Relaxed crystal structures

LiMn2MoO4 (I4/mmm), relaxed in r2SCAN+U:
{"group": "I4/mmm", "cell": {"a": 4.325, "c": 9.031}, "sites": [["Mo", "2a", 0, 0, 0], ["Li", "2b", 0, 0, 0.5], ["Mn", "4d", 0, 0.5, 0.25], ["O", "4c", 0, 0.5, 0], ["O", "4e", 0, 0, 0.2381]]}

LiMgMnMoO4 (I-4m2), relaxed in r2SCAN+U:
{"group": "I-4m2", "cell": {"a": 4.276, "c": 8.836}, "sites": [["Mo", "2a", 0, 0, 0], ["Li", "2b", 0, 0, 0.5], ["Mn", "2c", 0, 0.5, 0.25], ["Mg", "2d", 0, 0.5, 0.75], ["O", "4e", 0, 0, 0.2428], ["O", "4f", 0, 0.5, 0.9895]]}

LiMgNiMoO4 (I-4m2), relaxed in r2SCAN+U:
{"group": "I-4m2", "cell": {"a": 4.221, "c": 8.626}, "sites": [["Mo", "2a", 0, 0, 0], ["Li", "2b", 0, 0, 0.5], ["Ni", "2c", 0, 0.5, 0.25], ["Mg", "2d", 0, 0.5, 0.75], ["O", "4e", 0, 0, 0.2475], ["O", "4f", 0, 0.5, 1]]}

Li2FeMoO4 (I-4m2), relaxed in r2SCAN+U:
{"group": "I-4m2", "cell": {"a": 4.172, "c": 8.635}, "sites": [["Mo", "2a", 0, 0, 0], ["Li", "2b", 0, 0, 0.5], ["Fe", "2c", 0, 0.5, 0.25], ["Li", "2d", 0, 0.5, 0.75], ["O", "4e", 0, 0, 0.2461], ["O", "4f", 0, 0.5, 0.0141]]}

Li2Mg2NiMnMo2O8 (C222), relaxed in r2SCAN+U:
{"group": "C222", "cell": {"a": 6.005, "b": 8.722, "c": 6.008}, "sites": [["Mn", "2a", 0, 0, 0], ["Mg", "2b", 0, 0.5, 0], ["Ni", "2c", 0.5, 0, 0.5], ["Mg", "2d", 0, 0, 0.5], ["Mo", "4k", 0.25, 0.25, 0.7493], ["Li", "4k", 0.25, 0.25, 0.2538], ["O", "8l", 0.2533, 0.0046, 0.745], ["O", "4g", 0, 0.2582, 0], ["O", "4h", 0, 0.2477, 0.5]]}

Li3NiMnGaMo2O8 (C222), relaxed in r2SCAN+U:
{"group": "C222", "cell": {"a": 6.007, "b": 8.707, "c": 5.982}, "sites": [["Mn", "2a", 0, 0, 0], ["Ga", "2b", 0, 0.5, 0], ["Ni", "2c", 0.5, 0, 0.5], ["Li", "2d", 0, 0, 0.5], ["Mo", "4k", 0.25, 0.25, 0.7442], ["Li", "4k", 0.25, 0.25, 0.2614], ["O", "8l", 0.266, 0.0046, 0.7607], ["O", "4g", 0, 0.266, 0], ["O", "4h", 0, 0.2564, 0.5]]}

Li3CoMnGaMo2O8 (P2), relaxed in r2SCAN+U:
{"group": "P2", "cell": {"a": 5.261, "b": 6.015, "c": 5.322, "beta": 110.72}, "sites": [["Li", "1a", 0, 0, 0], ["Li", "1b", 0, 0.2508, 0.5], ["Li", "1c", 0.5, 0.7703, 0], ["Co", "1d", 0.5, 0.0073, 0.5], ["Mn", "1a", 0, 0.4997, 0], ["Ga", "1d", 0.5, 0.509, 0.5], ["Mo", "1b", 0, 0.7676, 0.5], ["Mo", "1c", 0.5, 0.2561, 0], ["O", "2e", 0.2545, 0.0099, 0.7494], ["O", "2e", 0.2593, 0.7441, 0.2693], ["O", "2e", 0.2646, 0.5106, 0.733], ["O", "2e", 0.2723, 0.2705, 0.2629]]}

Li3NiMnAlMo2O8 (C222), relaxed in r2SCAN+U:
{"group": "C222", "cell": {"a": 5.987, "b": 8.611, "c": 5.953}, "sites": [["Mn", "2a", 0, 0, 0], ["Al", "2b", 0, 0.5, 0], ["Ni", "2c", 0.5, 0, 0.5], ["Li", "2d", 0, 0, 0.5], ["Mo", "4k", 0.25, 0.25, 0.7462], ["Li", "4k", 0.25, 0.25, 0.2606], ["O", "8l", 0.2726, 0.003, 0.7682], ["O", "4g", 0, 0.2733, 0], ["O", "4h", 0, 0.2541, 0.5]]}

Li3CoMnAlMo2O8 (C222), relaxed in r2SCAN+U:
{"group": "C222", "cell": {"a": 5.999, "b": 8.595, "c": 5.99}, "sites": [["Mn", "2a", 0, 0, 0], ["Al", "2b", 0, 0.5, 0], ["Co", "2c", 0.5, 0, 0.5], ["Li", "2d", 0, 0, 0.5], ["Mo", "4k", 0.25, 0.25, 0.7455], ["Li", "4k", 0.25, 0.25, 0.2584], ["O", "8l", 0.2724, 0.0029, 0.7699], ["O", "4g", 0, 0.2753, 0], ["O", "4h", 0, 0.2495, 0.5]]}

Li3MgNiCrMo2O8 (C222), relaxed in r2SCAN+U:
{"group": "C222", "cell": {"a": 5.937, "b": 8.576, "c": 5.959}, "sites": [["Cr", "2a", 0, 0, 0], ["Mg", "2b", 0, 0.5, 0], ["Ni", "2c", 0.5, 0, 0.5], ["Li", "2d", 0, 0, 0.5], ["Mo", "4k", 0.25, 0.25, 0.7453], ["Li", "4k", 0.25, 0.25, 0.26], ["O", "8l", 0.2477, 0.0017, 0.7631], ["O", "4g", 0, 0.2394, 0], ["O", "4h", 0, 0.2615, 0.5]]}

Li3NiScVMo2O8 (C222), relaxed in r2SCAN+U:
{"group": "C222", "cell": {"a": 6.038, "b": 8.612, "c": 6.038}, "sites": [["V", "2a", 0, 0, 0], ["Sc", "2b", 0, 0.5, 0], ["Ni", "2c", 0.5, 0, 0.5], ["Li", "2d", 0, 0, 0.5], ["Mo", "4k", 0.25, 0.25, 0.7422], ["Li", "4k", 0.25, 0.25, 0.2669], ["O", "8l", 0.2544, 0.0018, 0.7511], ["O", "4g", 0, 0.2531, 0], ["O", "4h", 0, 0.2589, 0.5]]}

Li6Ni2MnSc2VMo4O16 (P222), relaxed in r2SCAN+U:
{"group": "P222", "cell": {"a": 6.043, "b": 8.731, "c": 6.017}, "sites": [["V", "1a", 0, 0, 0], ["Mn", "1e", 0.5, 0.5, 0], ["Sc", "1b", 0.5, 0, 0], ["Sc", "1c", 0, 0.5, 0], ["Ni", "1f", 0.5, 0, 0.5], ["Ni", "1g", 0, 0.5, 0.5], ["Li", "1d", 0, 0, 0.5], ["Li", "1h", 0.5, 0.5, 0.5], ["Mo", "4u", 0.2494, 0.2487, 0.7426], ["Li", "4u", 0.2499, 0.2484, 0.2666], ["O", "4u", 0.2539, 0.0042, 0.7504], ["O", "4u", 0.7561, 0.5056, 0.7507], ["O", "2m", 0, 0.2529, 0], ["O", "2o", 0.5, 0.2428, 0], ["O", "2n", 0, 0.2594, 0.5], ["O", "2p", 0.5, 0.2391, 0.5]]}

Li6Ni2MnSc2VMo4O16 (P222), relaxed in HSE06:
{"group": "P222", "cell": {"a": 5.99, "b": 8.702, "c": 5.963}, "sites": [["V", "1a", 0, 0, 0], ["Mn", "1e", 0.5, 0.5, 0], ["Sc", "1b", 0.5, 0, 0], ["Sc", "1c", 0, 0.5, 0], ["Ni", "1f", 0.5, 0, 0.5], ["Ni", "1g", 0, 0.5, 0.5], ["Li", "1d", 0, 0, 0.5], ["Li", "1h", 0.5, 0.5, 0.5], ["Mo", "4u", 0.249, 0.248, 0.7442], ["Li", "4u", 0.2502, 0.2479, 0.2679], ["O", "4u", 0.2531, 0.0049, 0.7493], ["O", "4u", 0.7558, 0.5076, 0.7494], ["O", "2m", 0, 0.2518, 0], ["O", "2o", 0.5, 0.2431, 0], ["O", "2n", 0, 0.2582, 0.5], ["O", "2p", 0.5, 0.2396, 0.5]]}
